Relaxed crystal structures

CuV6O15 (Cm), relaxed in r2SCAN+U:
{"group": "Cm", "cell": {"a": 15.226, "b": 3.596, "c": 10.092, "beta": 107.05}, "sites": [["Cu", "2a", 0.5155, 0, 0.3752], ["V", "2a", 0.3324, 0, 0.0929], ["V", "2a", 0.6625, 0, 0.9003], ["V", "2a", 0.2965, 0, 0.4087], ["V", "2a", 0.7221, 0, 0.5954], ["V", "2a", 0.1082, 0, 0.116], ["V", "2a", 0.8829, 0, 0.8754], ["O", "2a", -0.0005, 0, 0.0004], ["O", "2a", 0.4347, 0, 0.202], ["O", "2a", 0.5657, 0, 0.7905], ["O", "2a", 0.4064, 0, 0.4543], ["O", "2a", 0.6115, 0, 0.5339], ["O", "2a", 0.6326, 0, 0.0804], ["O", "2a", 0.3673, 0, 0.918], ["O", "2a", 0.2644, 0, 0.2258], ["O", "2a", 0.7405, 0, 0.7806], ["O", "2a", 0.2532, 0, 0.5792], ["O", "2a", 0.7647, 0, 0.4286], ["O", "2a", 0.8115, 0, 0.0514], ["O", "2a", 0.1866, 0, 0.95], ["O", "2a", 0.095, 0, 0.2694], ["O", "2a", 0.8958, 0, 0.7254]]}

Ca2VO3 (P-3m1), relaxed in HSE06:
{"group": "P-3m1", "cell": {"a": 3.283, "c": 7.879}, "sites": [["Ca", "2d", "1/3", "2/3", 0.3212], ["V", "1a", 0, 0, 0], ["O", "1b", 0, 0, 0.5], ["O", "2d", "1/3", "2/3", 0.8552]]}
